Relaxed point defects in SnGe4O10 (P-1)

Each is one defect in a periodic cell, named by the atoms that it adds and removes. Nearby atoms may have rearranged, and its site needn't be the most stable one. Unless it was free, the lattice is the bulk crystal's, which may come from another functional.

Sn in place of one O atom (Ge32O79Sn9, charge +4), loosely relaxed in r2SCAN:
120
Lattice="-8.9479 -5.3159 0.0472 -9.0121 5.3765 -0.0073 0.0696 -2.6608 -12.2757" pbc="T T T"
O -9.841 -4.131 -11.65
O -5.318 -4.191 -11.631
O -14.311 -4.134 -11.593
O -5.743 -1.511 -11.552
O -9.842 1.186 -11.633
O -10.183 -6.814 -11.477
O -14.725 -1.454 -11.468
O -10.248 -1.48 -11.508
O -12.516 -2.668 -10.601
O -8.051 -2.657 -10.551
O -3.539 -2.692 -10.645
O -16.998 -2.643 -10.598
O -11.936 -0.073 -10.564
O -7.402 -0.077 -10.552
O -11.872 -5.396 -10.515
O -7.427 -5.405 -10.517
Sn -9.033 -4.341 -9.874
Ge -2.186 -1.682 -9.891
Ge -6.614 -1.621 -9.874
Sn -13.431 -4.281 -9.797
Sn -4.407 -4.316 -9.825
Ge -15.667 -1.603 -9.822
Ge -11.179 -1.621 -9.841
Sn -8.932 1.048 -9.843
O -5.896 -3.126 -9.101
O -10.433 2.188 -9.061
O -9.801 -5.934 -8.957
O -14.921 -3.115 -8.992
O -10.389 -3.126 -8.992
O -9.833 -0.58 -9.03
O -5.313 -0.587 -8.966
O -14.414 -0.483 -8.931
O -12.094 -1.692 -8.123
O -3.033 -1.733 -8.146
O -16.606 -1.642 -8.075
O -12.549 -4.331 -7.96
O -12.588 0.963 -7.992
O -8.122 0.97 -7.979
O -7.557 -1.639 -7.925
Sn -7.166 -3.952 -7.759
Ge -4.253 -0.591 -7.398
Ge -9.125 -0.503 -7.364
Ge -11.246 2.113 -7.371
Ge -6.788 2.167 -7.361
Ge -9.042 -6.032 -7.289
Ge -11.226 -3.169 -7.308
Ge -13.415 -0.595 -7.331
O -5.112 -2.124 -6.661
O -5.809 -4.87 -6.567
O -10.264 -4.714 -6.626
O -14.266 -2.133 -6.593
O -9.861 -2.037 -6.588
O -5.967 0.389 -6.589
O -10.383 0.607 -6.618
O -9.874 3.225 -6.587
Ge -6.711 -1.478 -6.241
O -7.506 -3.123 -5.721
O -12.549 -0.585 -5.667
O -3.504 -0.598 -5.686
O -12.029 2.085 -5.654
O -7.565 2.13 -5.659
O -8.073 -5.899 -5.646
O -11.999 -3.251 -5.616
O -8.174 -0.561 -5.639
Ge -11.116 -4.792 -4.905
Ge -6.575 -4.845 -4.889
Ge -13.381 -2.055 -4.914
Ge -9.14 -2.075 -4.866
Ge -4.267 -2.134 -4.933
Ge -11.193 0.566 -4.913
Ge -8.998 3.282 -4.911
Ge -6.653 0.776 -4.82
O -5.922 -1.026 -4.456
O -9.778 -3.653 -4.261
O -5.299 -3.591 -4.299
O -9.811 1.712 -4.294
O -5.256 1.726 -4.287
O -1.313 -0.984 -4.165
O -14.753 -0.956 -4.138
O -10.335 -0.919 -4.129
O -8.082 -2.068 -3.303
O -12.525 -2.049 -3.26
O -2.971 0.478 -3.255
O -8.063 3.244 -3.305
O -7.423 -4.858 -3.232
O -3.599 -2.056 -3.25
O -11.979 0.527 -3.22
O -7.46 0.495 -3.217
Sn -13.485 1.663 -2.452
Sn -8.908 -3.702 -2.423
Ge -15.685 -1.021 -2.424
Ge -11.231 -1.001 -2.397
Ge -6.788 -1.044 -2.394
Ge -2.225 -1.031 -2.439
Sn -8.995 1.661 -2.448
Sn -4.419 1.656 -2.447
O -10.456 -2.58 -1.707
O -6.005 -2.593 -1.729
O -5.362 -0.022 -1.739
O -0.871 -0.001 -1.671
O -5.975 2.744 -1.742
O -10.498 2.782 -1.728
O -14.371 0.047 -1.63
O -9.86 0.026 -1.647
O -3.158 -1.175 -0.772
O -7.681 4.172 -0.798
O -12.162 -1.161 -0.748
O -7.663 -1.152 -0.729
O -12.583 1.53 -0.652
O -8.078 1.52 -0.656
O -3.586 1.471 -0.651
O -8.037 -3.84 -0.619
Ge -11.222 -2.668 0.01
Ge -6.721 -2.678 0.025
Ge -13.473 0.028 0.017
Ge -8.98 0.043 0.02
Ge -4.501 -0.042 -0.036
Ge -11.25 2.69 -0.009
Ge -6.742 2.676 -0.029
Ge -9.003 5.337 -0.03

Sn in place of one O atom (Ge32O79Sn9, charge +3, atomic moments summing to 0.9 μB), loosely relaxed in r2SCAN:
120
Lattice="-8.9479 -5.3159 0.0472 -9.0121 5.3765 -0.0073 0.0696 -2.6608 -12.2757" pbc="T T T"
Ge -8.915 -2.622 -12.251
O -5.308 -4.189 -11.632
O -14.299 -4.143 -11.602
O -9.826 -4.136 -11.629
O -5.733 -1.506 -11.557
O -9.837 1.18 -11.636
O -10.188 -6.827 -11.494
O -14.719 -1.468 -11.48
O -10.258 -1.479 -11.51
O -16.992 -2.653 -10.609
O -12.52 -2.666 -10.606
O -3.524 -2.688 -10.644
O -8.035 -2.619 -10.593
O -11.944 -0.067 -10.565
O -7.392 -0.07 -10.552
O -11.886 -5.403 -10.529
O -7.418 -5.428 -10.541
Ge -2.166 -1.665 -9.889
Ge -6.606 -1.626 -9.881
Sn -13.423 -4.286 -9.799
Sn -9 -4.304 -9.843
Sn -4.408 -4.301 -9.811
Ge -15.661 -1.613 -9.824
Ge -11.193 -1.617 -9.837
Sn -8.928 1.049 -9.839
O -5.9 -3.127 -9.096
O -10.431 2.188 -9.068
O -9.81 -5.933 -8.976
O -14.904 -3.134 -9.006
O -10.436 -3.121 -8.998
O -9.842 -0.577 -9.032
O -5.307 -0.595 -8.971
O -14.397 -0.492 -8.945
O -16.584 -1.691 -8.096
O -12.11 -1.681 -8.112
O -3.038 -1.734 -8.147
O -12.565 -4.333 -7.955
O -12.578 0.972 -7.983
O -8.123 0.965 -7.979
O -7.567 -1.621 -7.922
Sn -7.232 -3.96 -7.748
Ge -4.256 -0.598 -7.396
Ge -9.123 -0.507 -7.368
Ge -11.225 2.131 -7.372
Ge -6.783 2.161 -7.369
Ge -8.992 -5.979 -7.287
Ge -11.243 -3.17 -7.303
Ge -13.426 -0.582 -7.331
O -5.117 -2.127 -6.662
O -5.828 -4.873 -6.582
O -10.314 -4.7 -6.605
O -14.273 -2.125 -6.587
O -9.877 -2.03 -6.586
O -5.969 0.377 -6.587
O -10.374 0.614 -6.615
O -9.858 3.253 -6.596
Ge -6.72 -1.486 -6.251
O -7.523 -3.116 -5.72
O -12.557 -0.569 -5.662
O -3.515 -0.603 -5.679
O -12.023 2.094 -5.655
O -7.564 2.118 -5.656
O -8.052 -5.926 -5.566
O -12.023 -3.236 -5.604
O -8.177 -0.564 -5.634
Ge -6.581 -4.87 -4.895
Ge -11.13 -4.79 -4.908
Ge -13.381 -2.051 -4.914
Ge -9.137 -2.08 -4.871
Ge -4.279 -2.14 -4.939
Ge -11.195 0.568 -4.915
Ge -8.997 3.285 -4.908
Ge -6.647 0.772 -4.822
O -5.929 -1.032 -4.455
O -9.792 -3.647 -4.252
O -5.301 -3.607 -4.308
O -9.815 1.713 -4.292
O -5.261 1.731 -4.277
O -1.324 -0.985 -4.16
O -14.741 -0.959 -4.125
O -10.331 -0.92 -4.132
O -12.523 -2.05 -3.255
O -8.087 -2.066 -3.298
O -3.604 -2.062 -3.255
O -2.977 0.477 -3.253
O -8.067 3.241 -3.29
O -7.405 -4.851 -3.216
O -11.976 0.526 -3.22
O -7.46 0.496 -3.217
Sn -13.489 1.659 -2.461
Sn -8.906 -3.709 -2.428
Ge -15.686 -1.023 -2.42
Ge -11.228 -1.004 -2.397
Ge -6.789 -1.044 -2.393
Ge -2.226 -1.036 -2.444
Sn -8.995 1.662 -2.448
Sn -4.42 1.655 -2.444
O -10.445 -2.576 -1.703
O -6.001 -2.593 -1.728
O -5.361 -0.021 -1.734
O -0.87 -0.008 -1.676
O -5.975 2.743 -1.739
O -10.502 2.778 -1.728
O -14.361 0.039 -1.633
O -9.86 0.026 -1.648
O -3.156 -1.175 -0.776
O -7.676 4.173 -0.796
O -12.149 -1.156 -0.746
O -7.659 -1.154 -0.736
O -12.585 1.531 -0.66
O -8.08 1.521 -0.66
O -3.575 1.475 -0.656
O -8.033 -3.845 -0.629
Ge -11.204 -2.663 0.019
Ge -6.716 -2.683 0.028
Ge -13.47 0.025 0.016
Ge -4.489 -0.036 -0.031
Ge -11.252 2.689 -0.007
Ge -6.741 2.676 -0.027
Ge -9.002 5.338 -0.031

Sn in place of one O atom (Ge32O79Sn9, charge +1, atomic moments summing to 0.9 μB), loosely relaxed in r2SCAN:
120
Lattice="-8.9479 -5.3159 0.0472 -9.0121 5.3765 -0.0073 0.0696 -2.6608 -12.2757" pbc="T T T"
Ge 0.043 -2.652 -12.254
Ge -11.171 0.067 -12.262
Ge -11.158 -5.284 -12.22
Ge -6.658 -5.294 -12.235
Ge -13.421 -2.61 -12.24
Ge -6.697 0.042 -12.245
O -14.324 -4.092 -11.551
O -9.835 -4.112 -11.573
O -5.346 -4.126 -11.604
O -9.872 1.236 -11.599
O -14.728 -1.425 -11.481
O -10.229 -1.438 -11.488
O -5.751 -1.448 -11.492
O -10.222 -6.783 -11.444
O -3.54 -2.665 -10.636
O -17.007 -2.61 -10.573
O -12.499 -2.63 -10.602
O -8.01 -2.639 -10.626
O -11.959 -0.036 -10.57
O -7.475 -0.037 -10.552
O -11.931 -5.378 -10.521
O -7.412 -5.386 -10.518
Sn -4.454 -4.259 -9.804
Sn -13.406 -4.227 -9.758
Sn -8.911 -4.23 -9.777
Ge -15.655 -1.568 -9.813
Ge -11.166 -1.568 -9.823
Ge -6.695 -1.567 -9.82
Ge -2.227 -1.61 -9.83
Sn -8.974 1.102 -9.798
O -10.448 2.272 -9.056
O -9.849 -5.852 -8.975
O -14.882 -3.077 -8.988
O -10.402 -3.082 -9.005
O -5.906 -3.065 -9.032
O -14.309 -0.541 -9.021
O -9.877 -0.506 -8.975
O -5.375 -0.515 -8.995
O -16.571 -1.684 -8.095
O -12.111 -1.712 -8.095
O -3.173 -1.722 -8.13
O -7.641 -1.642 -8.131
O -12.451 0.91 -8.089
O -12.519 -4.358 -7.952
O -7.998 -4.353 -8.006
O -8.095 0.998 -7.989
Ge -8.954 -6.007 -7.405
Ge -13.388 -0.565 -7.415
Ge -4.483 -0.554 -7.365
Ge -11.287 2.152 -7.359
Ge -11.19 -3.16 -7.303
Ge -6.745 -3.109 -7.348
Ge -8.979 -0.514 -7.334
Ge -6.735 2.146 -7.348
O -5.578 -4.567 -6.814
O -9.934 3.227 -6.669
O -9.893 -1.964 -6.571
O -5.375 -1.997 -6.576
O -10.375 0.623 -6.6
O -5.824 0.642 -6.628
O -10.361 -4.658 -6.538
O -14.363 -1.946 -6.534
O -7.683 -3.099 -5.739
O -3.61 -0.587 -5.689
O -8.098 -0.505 -5.667
O -12.131 2.102 -5.667
O -7.559 2.088 -5.668
O -12.061 -3.204 -5.615
O -12.711 -0.49 -5.603
Sn -8.261 -5.04 -5.105
Ge -14.88 0.356 -5.081
Ge -6.673 0.536 -4.952
Ge -9.009 3.127 -5.009
Ge -11.29 -4.78 -4.897
Ge -13.393 -2.144 -4.891
Ge -4.441 -2.055 -4.929
Ge -8.96 -1.964 -4.925
Ge -11.208 0.577 -4.937
O -9.719 -3.664 -4.276
O -5.345 1.694 -4.277
O -5.274 -3.561 -4.22
O -5.801 -0.953 -4.152
O -9.895 1.734 -4.249
O -10.321 -0.921 -4.146
O -1.351 -0.894 -4.145
O -14.573 -1.026 -3.913
O -12.438 -2.14 -3.266
O -8.074 -2.052 -3.275
O -3.547 -2.06 -3.276
O -8.054 3.232 -3.266
O -12.016 0.507 -3.229
O -7.494 0.495 -3.248
O -3.042 0.514 -3.227
O -7.59 -4.906 -3.062
Ge -11.241 -0.992 -2.414
Ge -6.732 -1.011 -2.443
Ge -2.237 -1 -2.428
Sn -13.429 1.728 -2.392
Sn -8.965 1.668 -2.439
Sn -4.512 1.673 -2.436
Sn -8.936 -3.609 -2.331
Ge -15.748 -0.99 -2.343
O -5.978 -2.559 -1.695
O -10.449 -2.514 -1.653
O -10.476 2.82 -1.703
O -5.984 2.806 -1.664
O -5.408 0.045 -1.638
O -14.399 0.114 -1.598
O -9.9 0.063 -1.635
O -0.946 0.076 -1.609
O -7.685 -1.155 -0.767
O -3.194 -1.163 -0.769
O -12.177 -1.132 -0.744
O -3.587 1.515 -0.657
O -7.717 4.195 -0.729
O -8.058 -3.799 -0.556
O -12.546 1.535 -0.624
O -8.072 1.519 -0.645
Ge -8.991 0.036 0.017
Ge -4.506 0.028 0.005
